Relaxed structures: HfSe2 on MoSSe

In the stack, the two sheets are strained by up to about 3% to share a cell.

The stack (Hf3Mo4S4Se10), relaxed in r2SCAN+rVV10:
21
Lattice="6.4896 0 0 -3.2448 5.6202 0 0 0 23.7954" pbc="T T F"
S 0 1.873 7.002
S 3.245 1.873 7.002
S -1.622 4.684 7.001
S 1.622 4.683 7.002
Mo -0.001 0 8.522
Mo 3.246 0 8.522
Mo -1.623 2.811 8.522
Mo 1.622 2.809 8.522
Se -0.003 1.874 10.215
Se 3.245 1.874 10.216
Se -1.621 4.687 10.209
Se 1.623 4.679 10.212
Se 4.637 0.173 13.679
Se 1.393 2.044 13.677
Se -1.853 3.914 13.682
Hf 0.31 0.17 15.238
Hf 3.555 2.044 15.24
Hf 0.31 3.916 15.238
Se 2.473 0.17 16.797
Se -0.771 2.043 16.798
Se 2.473 3.917 16.797
